Relaxed surfaces of InGeTe (R-3m)

Miller indices refer to the conventional cell with roughly a = 4.2 Å, c = 36.1 Å. A slab's termination, or an adsorbate's site, needn't be the most stable one. Unless it was free, the lattice is the bulk crystal's, which may come from another functional.

A (0001) slab (2 Ge, 2 In and 2 Te atoms), relaxed in r2SCAN+rVV10:
6
Lattice="4.1903 0 0 -2.0952 3.6289 0 0 0 23.2284" pbc="T T F"
Te 0 0 7.171
In 0 2.419 8.607
Ge 0 2.419 11.228
Ge 2.095 1.21 12
In 2.095 1.21 14.621
Te 0 0 16.057
